Relaxed structures from a DFT study of Ru(CH3C(O)CHC(CH2)O) adsorbed on Ru(10-15)

They can include metastable forms and reference structures, such as a clean host or a free molecule. Learned potentials proposed many of the starting structures, and made any amorphous part.

A slab (C5H6O2Ru81), relaxed in rev-vdW-DF2 with the first 40 atoms held:
94
Lattice="12.5651 0 0 -1.1695 10.7792 0 0 0 25" pbc="T T F"
Ru 6.883 0.747 6
Ru 6.591 3.442 6
Ru 6.299 6.136 6
Ru 6.006 8.831 6
Ru 0.308 0.034 6.134
Ru 0.016 2.728 6.134
Ru -0.276 5.423 6.134
Ru -0.569 8.118 6.134
Ru 4.544 1.856 6.803
Ru 4.252 4.551 6.803
Ru 3.96 7.246 6.803
Ru 3.667 9.941 6.803
Ru 10.535 1.143 6.937
Ru 10.242 3.838 6.937
Ru 9.95 6.533 6.937
Ru 9.657 9.227 6.937
Ru 2.498 0.271 7.607
Ru 2.205 2.966 7.607
Ru 1.913 5.661 7.607
Ru 1.621 8.355 7.607
Ru 8.196 2.252 7.741
Ru 7.903 4.947 7.741
Ru 7.611 7.642 7.741
Ru 7.318 10.337 7.741
Ru 0.159 1.381 8.411
Ru -0.134 4.075 8.411
Ru -0.426 6.77 8.411
Ru -0.718 9.465 8.411
Ru 6.149 0.667 8.544
Ru 5.857 3.362 8.544
Ru 5.564 6.057 8.544
Ru 5.272 8.752 8.544
Ru 10.385 2.49 9.214
Ru 10.092 5.185 9.214
Ru 9.8 7.88 9.214
Ru 9.508 10.574 9.214
Ru 3.81 1.777 9.348
Ru 3.518 4.471 9.348
Ru 3.225 7.166 9.348
Ru 2.933 9.861 9.348
Ru 8.337 0.906 10.02
Ru 8.047 3.608 10.018
Ru 7.764 6.297 10.004
Ru 7.462 8.99 10.012
Ru 1.765 0.193 10.125
Ru 1.469 2.889 10.123
Ru 1.185 5.584 10.112
Ru 0.897 8.273 10.112
Ru 6.008 2.014 10.794
Ru 5.704 4.713 10.79
Ru 5.417 7.412 10.798
Ru 5.131 10.097 10.784
Ru 11.986 1.295 10.93
Ru 11.686 3.996 10.928
Ru 11.381 6.691 10.946
Ru 11.1 9.38 10.931
Ru 3.914 0.421 11.615
Ru 3.617 3.115 11.639
Ru 9.628 2.468 11.745
Ru 9.345 5.103 11.726
Ru 3.333 5.819 11.654
Ru 9.037 7.808 11.74
Ru 3.048 8.518 11.651
Ru 8.774 10.434 11.758
Ru 1.578 1.531 12.333
Ru 1.299 4.258 12.334
Ru 0.988 6.922 12.329
Ru 0.73 9.592 12.327
Ru 7.268 3.561 12.522
Ru 6.96 6.232 12.461
Ru 6.652 8.88 12.48
Ru 7.535 0.801 12.556
Ru 11.817 2.612 13.104
Ru 11.614 5.33 13.088
Ru 11.321 8.068 13.092
Ru 10.964 10.741 13.106
Ru 4.967 4.686 13.216
Ru 4.728 7.31 13.224
Ru 5.184 1.984 13.281
Ru 4.361 10.018 13.271
Ru 9.95 1.101 13.791
O 8.056 1.18 14.669
C 7.855 3.584 14.668
H 8.947 3.654 14.719
C 7.303 2.274 14.865
H 7.333 4.4 15.18
O 4.554 10.43 15.203
C 5.176 0.869 15.321
C 5.935 2.097 15.314
H 3.146 0.162 15.445
H 5.491 2.954 15.826
C 3.798 0.896 15.939
H 3.331 1.888 15.871
H 3.883 0.615 17.004

A slab (C5H6O2Ru81), relaxed in rev-vdW-DF2 with the first 40 atoms held:
94
Lattice="12.5651 0 0 -1.1695 10.7792 0 0 0 25" pbc="T T F"
Ru 6.883 0.747 6
Ru 6.591 3.442 6
Ru 6.299 6.136 6
Ru 6.006 8.831 6
Ru 0.308 0.034 6.134
Ru 0.016 2.728 6.134
Ru -0.276 5.423 6.134
Ru -0.569 8.118 6.134
Ru 4.544 1.856 6.803
Ru 4.252 4.551 6.803
Ru 3.96 7.246 6.803
Ru 3.667 9.941 6.803
Ru 10.535 1.143 6.937
Ru 10.242 3.838 6.937
Ru 9.95 6.533 6.937
Ru 9.657 9.227 6.937
Ru 2.498 0.271 7.607
Ru 2.205 2.966 7.607
Ru 1.913 5.661 7.607
Ru 1.621 8.355 7.607
Ru 8.196 2.252 7.741
Ru 7.903 4.947 7.741
Ru 7.611 7.642 7.741
Ru 7.318 10.337 7.741
Ru 0.159 1.381 8.411
Ru -0.134 4.075 8.411
Ru -0.426 6.77 8.411
Ru -0.718 9.465 8.411
Ru 6.149 0.667 8.544
Ru 5.857 3.362 8.544
Ru 5.564 6.057 8.544
Ru 5.272 8.752 8.544
Ru 10.385 2.49 9.214
Ru 10.092 5.185 9.214
Ru 9.8 7.88 9.214
Ru 9.508 10.574 9.214
Ru 3.81 1.777 9.348
Ru 3.518 4.471 9.348
Ru 3.225 7.166 9.348
Ru 2.933 9.861 9.348
Ru 8.336 0.905 10.008
Ru 8.056 3.599 10.015
Ru 7.76 6.297 10.007
Ru 7.454 8.983 10.004
Ru 1.769 0.191 10.129
Ru 1.467 2.883 10.123
Ru 1.182 5.585 10.117
Ru 0.889 8.271 10.123
Ru 6.011 2.011 10.802
Ru 5.707 4.717 10.801
Ru 5.417 7.397 10.801
Ru 5.127 10.105 10.795
Ru 11.998 1.286 10.924
Ru 11.697 4.004 10.945
Ru 11.375 6.686 10.965
Ru 11.097 9.396 10.96
Ru 3.63 3.12 11.648
Ru 3.341 5.821 11.647
Ru 3.051 8.517 11.644
Ru 3.928 0.427 11.65
Ru 9.635 2.471 11.735
Ru 9.338 5.096 11.714
Ru 9.044 7.808 11.729
Ru 8.749 10.425 11.72
Ru 1.6 1.533 12.325
Ru 1.323 4.258 12.327
Ru 0.971 6.916 12.343
Ru 0.737 9.597 12.327
Ru 7.246 3.532 12.482
Ru 6.966 6.214 12.474
Ru 6.664 8.897 12.481
Ru 7.562 0.839 12.564
Ru 11.912 2.654 13.117
Ru 11.614 5.329 13.142
Ru 11.32 8.076 13.106
Ru 10.853 10.726 13.141
Ru 5.316 1.941 13.238
Ru 5.019 4.64 13.234
Ru 4.727 7.33 13.235
Ru 4.45 10.037 13.236
Ru 9.805 1.126 13.815
O 9.621 2.773 15.124
C 10.698 4.925 15.061
H 9.696 5.359 15.147
O 11.389 0.498 15.178
C 10.721 3.467 15.157
C 12.029 2.833 15.33
C 12.297 1.444 15.406
H 0.284 3.489 15.629
H 0.135 10.759 15.6
H 11.451 5.434 15.686
H 1.851 1.68 15.754
C 1.04 0.975 15.981
H 0.931 0.911 17.078

A slab (C5H6O2Ru81), relaxed in rev-vdW-DF2 with the first 40 atoms held:
94
Lattice="12.5651 0 0 -1.1695 10.7792 0 0 0 25" pbc="T T F"
Ru 6.883 0.747 6
Ru 6.591 3.442 6
Ru 6.299 6.136 6
Ru 6.006 8.831 6
Ru 0.308 0.034 6.134
Ru 0.016 2.728 6.134
Ru -0.276 5.423 6.134
Ru -0.569 8.118 6.134
Ru 4.544 1.856 6.803
Ru 4.252 4.551 6.803
Ru 3.96 7.246 6.803
Ru 3.667 9.941 6.803
Ru 10.535 1.143 6.937
Ru 10.242 3.838 6.937
Ru 9.95 6.533 6.937
Ru 9.657 9.227 6.937
Ru 2.498 0.271 7.607
Ru 2.205 2.966 7.607
Ru 1.913 5.661 7.607
Ru 1.621 8.355 7.607
Ru 8.196 2.252 7.741
Ru 7.903 4.947 7.741
Ru 7.611 7.642 7.741
Ru 7.318 10.337 7.741
Ru 0.159 1.381 8.411
Ru -0.134 4.075 8.411
Ru -0.426 6.77 8.411
Ru -0.718 9.465 8.411
Ru 6.149 0.667 8.544
Ru 5.857 3.362 8.544
Ru 5.564 6.057 8.544
Ru 5.272 8.752 8.544
Ru 10.385 2.49 9.214
Ru 10.092 5.185 9.214
Ru 9.8 7.88 9.214
Ru 9.508 10.574 9.214
Ru 3.81 1.777 9.348
Ru 3.518 4.471 9.348
Ru 3.225 7.166 9.348
Ru 2.933 9.861 9.348
Ru 8.341 0.908 10.012
Ru 8.049 3.602 10.008
Ru 7.761 6.294 10.006
Ru 7.466 8.989 10.008
Ru 1.765 0.192 10.121
Ru 1.476 2.882 10.126
Ru 1.18 5.585 10.117
Ru 0.89 8.271 10.111
Ru 6.006 2.011 10.795
Ru 5.707 4.716 10.802
Ru 5.415 7.401 10.8
Ru 5.132 10.1 10.795
Ru 11.991 1.308 10.93
Ru 11.681 3.983 10.943
Ru 11.113 9.383 10.942
Ru 11.38 6.688 10.959
Ru 3.92 0.43 11.645
Ru 3.636 3.117 11.648
Ru 3.342 5.812 11.641
Ru 3.054 8.506 11.646
Ru 9.336 5.1 11.733
Ru 9.052 7.806 11.716
Ru 8.774 10.456 11.742
Ru 9.626 2.463 11.777
Ru 1.567 1.53 12.338
Ru 1.312 4.249 12.328
Ru 0.98 6.923 12.336
Ru 0.734 9.591 12.323
Ru 7.556 0.83 12.53
Ru 7.247 3.527 12.478
Ru 6.97 6.21 12.472
Ru 6.67 8.882 12.483
Ru 11.821 2.652 13.11
Ru 11.619 5.307 13.097
Ru 11.35 8.064 13.142
Ru 10.99 10.733 13.108
Ru 5.314 1.935 13.23
Ru 5.02 4.635 13.234
Ru 4.728 7.327 13.232
Ru 4.434 10.028 13.227
Ru 9.887 0.999 13.849
O 10.099 10.508 15.007
C 10.64 8.205 15.186
C 9.674 9.275 15.276
O 8.631 0.508 15.369
H 10.294 7.249 15.593
H 11.638 8.496 15.56
C 8.33 9.065 15.664
H 5.243 9.901 15.777
C 7.367 10.068 15.811
H 8.065 8.061 15.996
C 6.07 9.781 16.508
H 6.031 8.769 16.927
H 5.9 10.525 17.3

A slab (C5H6O2Ru81), relaxed in rev-vdW-DF2 with the first 40 atoms held:
94
Lattice="12.5651 0 0 -1.1695 10.7792 0 0 0 25" pbc="T T F"
Ru 6.883 0.747 6
Ru 6.591 3.442 6
Ru 6.299 6.136 6
Ru 6.006 8.831 6
Ru 0.308 0.034 6.134
Ru 0.016 2.728 6.134
Ru -0.276 5.423 6.134
Ru -0.569 8.118 6.134
Ru 4.544 1.856 6.803
Ru 4.252 4.551 6.803
Ru 3.96 7.246 6.803
Ru 3.667 9.941 6.803
Ru 10.535 1.143 6.937
Ru 10.242 3.838 6.937
Ru 9.95 6.533 6.937
Ru 9.657 9.227 6.937
Ru 2.498 0.271 7.607
Ru 2.205 2.966 7.607
Ru 1.913 5.661 7.607
Ru 1.621 8.355 7.607
Ru 8.196 2.252 7.741
Ru 7.903 4.947 7.741
Ru 7.611 7.642 7.741
Ru 7.318 10.337 7.741
Ru 0.159 1.381 8.411
Ru -0.134 4.075 8.411
Ru -0.426 6.77 8.411
Ru -0.718 9.465 8.411
Ru 6.149 0.667 8.544
Ru 5.857 3.362 8.544
Ru 5.564 6.057 8.544
Ru 5.272 8.752 8.544
Ru 10.385 2.49 9.214
Ru 10.092 5.185 9.214
Ru 9.8 7.88 9.214
Ru 9.508 10.574 9.214
Ru 3.81 1.777 9.348
Ru 3.518 4.471 9.348
Ru 3.225 7.166 9.348
Ru 2.933 9.861 9.348
Ru 8.344 0.9 10.028
Ru 8.049 3.609 10.023
Ru 7.752 6.297 10.001
Ru 7.468 8.993 10.003
Ru 1.77 0.184 10.112
Ru 1.47 2.886 10.124
Ru 1.182 5.58 10.124
Ru 0.892 8.275 10.112
Ru 6.021 2.015 10.796
Ru 5.709 4.714 10.795
Ru 5.419 7.41 10.798
Ru 5.122 10.103 10.802
Ru 11.977 1.291 10.932
Ru 11.689 3.994 10.934
Ru 11.392 6.676 10.94
Ru 11.088 9.379 10.947
Ru 3.916 0.421 11.633
Ru 3.617 3.12 11.63
Ru 3.041 8.51 11.65
Ru 9.654 2.369 11.733
Ru 3.334 5.806 11.652
Ru 9.039 7.791 11.738
Ru 8.759 10.492 11.72
Ru 9.333 5.175 11.759
Ru 1.615 1.502 12.325
Ru 1.272 4.219 12.335
Ru 1.023 6.951 12.325
Ru 0.69 9.61 12.33
Ru 6.951 6.244 12.471
Ru 6.673 8.89 12.467
Ru 7.575 0.789 12.553
Ru 7.242 3.542 12.552
Ru 11.849 2.659 13.1
Ru 11.505 5.301 13.115
Ru 11.324 8.012 13.091
Ru 11.041 10.74 13.092
Ru 4.964 4.668 13.221
Ru 4.716 7.333 13.223
Ru 4.397 9.971 13.228
Ru 5.199 1.938 13.253
Ru 9.647 3.689 13.831
O 7.696 3.437 14.68
C 7.939 1.015 14.837
C 7.145 2.235 14.916
O 10.097 2.036 15.12
H 9.785 10.369 15.121
H 7.414 0.132 15.219
C 9.341 1.008 15.152
C 5.777 2.208 15.33
H 8.178 9.629 15.41
C 8.8 10.508 15.621
H 5.388 3.156 15.717
H 5.444 1.321 15.879
H 9.004 10.576 16.702

A slab (C5H6O2Ru81), relaxed in rev-vdW-DF2 with the first 40 atoms held:
94
Lattice="12.5651 0 0 -1.1695 10.7792 0 0 0 25" pbc="T T F"
Ru 6.883 0.747 6
Ru 6.591 3.442 6
Ru 6.299 6.136 6
Ru 6.006 8.831 6
Ru 0.308 0.034 6.134
Ru 0.016 2.728 6.134
Ru -0.276 5.423 6.134
Ru -0.569 8.118 6.134
Ru 4.544 1.856 6.803
Ru 4.252 4.551 6.803
Ru 3.96 7.246 6.803
Ru 3.667 9.941 6.803
Ru 10.535 1.143 6.937
Ru 10.242 3.838 6.937
Ru 9.95 6.533 6.937
Ru 9.657 9.227 6.937
Ru 2.498 0.271 7.607
Ru 2.205 2.966 7.607
Ru 1.913 5.661 7.607
Ru 1.621 8.355 7.607
Ru 8.196 2.252 7.741
Ru 7.903 4.947 7.741
Ru 7.611 7.642 7.741
Ru 7.318 10.337 7.741
Ru 0.159 1.381 8.411
Ru -0.134 4.075 8.411
Ru -0.426 6.77 8.411
Ru -0.718 9.465 8.411
Ru 6.149 0.667 8.544
Ru 5.857 3.362 8.544
Ru 5.564 6.057 8.544
Ru 5.272 8.752 8.544
Ru 10.385 2.49 9.214
Ru 10.092 5.185 9.214
Ru 9.8 7.88 9.214
Ru 9.508 10.574 9.214
Ru 3.81 1.777 9.348
Ru 3.518 4.471 9.348
Ru 3.225 7.166 9.348
Ru 2.933 9.861 9.348
Ru 8.343 0.901 9.995
Ru 8.054 3.608 9.998
Ru 7.77 6.295 10.008
Ru 7.465 8.982 10.003
Ru 1.766 0.193 10.133
Ru 1.477 2.886 10.129
Ru 1.183 5.585 10.114
Ru 0.889 8.277 10.117
Ru 5.991 2.015 10.804
Ru 5.703 4.712 10.792
Ru 5.414 7.399 10.789
Ru 5.115 10.091 10.773
Ru 11.98 1.302 10.941
Ru 11.686 3.999 10.934
Ru 11.384 6.691 10.948
Ru 11.095 9.392 10.943
Ru 3.039 8.514 11.648
Ru 3.921 0.441 11.655
Ru 9.632 2.44 11.745
Ru 3.64 3.103 11.663
Ru 9.34 5.098 11.737
Ru 3.339 5.811 11.656
Ru 9.041 7.802 11.741
Ru 8.752 10.452 11.77
Ru 1.557 1.536 12.346
Ru 1.317 4.26 12.33
Ru 0.987 6.925 12.335
Ru 0.727 9.601 12.333
Ru 7.591 0.813 12.432
Ru 7.267 3.561 12.45
Ru 6.969 6.209 12.466
Ru 6.674 8.864 12.457
Ru 11.807 2.628 13.099
Ru 11.613 5.337 13.087
Ru 11.315 8.064 13.089
Ru 10.881 10.765 13.115
Ru 5.022 4.651 13.224
Ru 4.726 7.305 13.222
Ru 4.403 9.988 13.248
Ru 5.396 1.947 13.298
Ru 9.827 1.133 13.891
O 7.276 10.771 15.022
C 7.178 0.264 15.148
O 8.832 2.667 15.051
C 6.661 1.646 15.184
C 5.079 9.951 15.311
C 7.611 2.719 15.395
H 5.548 9.013 15.627
H 5.738 1.749 15.778
H 7.693 4.833 15.771
H 4.145 10.189 15.84
H 6.096 4.087 16.133
C 7.185 3.942 16.163
H 7.491 3.808 17.215

A slab (C5H6O2Ru81), relaxed in rev-vdW-DF2 with the first 40 atoms held:
94
Lattice="12.5651 0 0 -1.1695 10.7792 0 0 0 25" pbc="T T F"
Ru 6.883 0.747 6
Ru 6.591 3.442 6
Ru 6.299 6.136 6
Ru 6.006 8.831 6
Ru 0.308 0.034 6.134
Ru 0.016 2.728 6.134
Ru -0.276 5.423 6.134
Ru -0.569 8.118 6.134
Ru 4.544 1.856 6.803
Ru 4.252 4.551 6.803
Ru 3.96 7.246 6.803
Ru 3.667 9.941 6.803
Ru 10.535 1.143 6.937
Ru 10.242 3.838 6.937
Ru 9.95 6.533 6.937
Ru 9.657 9.227 6.937
Ru 2.498 0.271 7.607
Ru 2.205 2.966 7.607
Ru 1.913 5.661 7.607
Ru 1.621 8.355 7.607
Ru 8.196 2.252 7.741
Ru 7.903 4.947 7.741
Ru 7.611 7.642 7.741
Ru 7.318 10.337 7.741
Ru 0.159 1.381 8.411
Ru -0.134 4.075 8.411
Ru -0.426 6.77 8.411
Ru -0.718 9.465 8.411
Ru 6.149 0.667 8.544
Ru 5.857 3.362 8.544
Ru 5.564 6.057 8.544
Ru 5.272 8.752 8.544
Ru 10.385 2.49 9.214
Ru 10.092 5.185 9.214
Ru 9.8 7.88 9.214
Ru 9.508 10.574 9.214
Ru 3.81 1.777 9.348
Ru 3.518 4.471 9.348
Ru 3.225 7.166 9.348
Ru 2.933 9.861 9.348
Ru 8.34 0.911 10.014
Ru 8.051 3.601 10.013
Ru 7.757 6.29 9.998
Ru 7.463 8.985 10.004
Ru 1.769 0.188 10.128
Ru 1.477 2.89 10.114
Ru 1.189 5.579 10.113
Ru 0.889 8.274 10.123
Ru 5.997 2.017 10.775
Ru 5.71 4.705 10.798
Ru 5.415 7.4 10.787
Ru 5.124 10.096 10.798
Ru 11.975 1.3 10.933
Ru 11.673 3.995 10.948
Ru 11.394 6.687 10.935
Ru 11.11 9.379 10.931
Ru 3.92 0.431 11.62
Ru 3.63 3.119 11.647
Ru 9.637 2.407 11.715
Ru 9.33 5.106 11.739
Ru 3.341 5.819 11.656
Ru 3.044 8.528 11.656
Ru 8.742 10.534 11.745
Ru 9.065 7.756 11.77
Ru 1.596 1.56 12.328
Ru 1.278 4.231 12.33
Ru 1.027 6.9 12.331
Ru 0.696 9.613 12.335
Ru 7.553 0.855 12.513
Ru 7.227 3.525 12.473
Ru 6.966 6.196 12.472
Ru 6.704 8.874 12.479
Ru 11.916 2.638 13.09
Ru 11.612 5.368 13.089
Ru 11.24 8.046 13.105
Ru 10.925 10.701 13.101
Ru 5.019 4.665 13.226
Ru 4.733 7.306 13.214
Ru 5.219 1.942 13.268
Ru 4.4 9.972 13.307
Ru 9.043 9.231 13.844
C 8.225 1.161 14.621
H 9.304 1.339 14.652
H 7.612 1.965 15.036
C 6.684 10.611 15.005
O 5.379 1.592 15.21
O 7.61 9.677 15.162
C 5.317 0.251 15.309
C 5.319 10.186 15.3
H 3.169 0.177 15.448
H 5.253 9.23 15.827
H 2.801 9.408 15.857
C 2.876 10.502 15.931
H 4.032 0.004 16.999
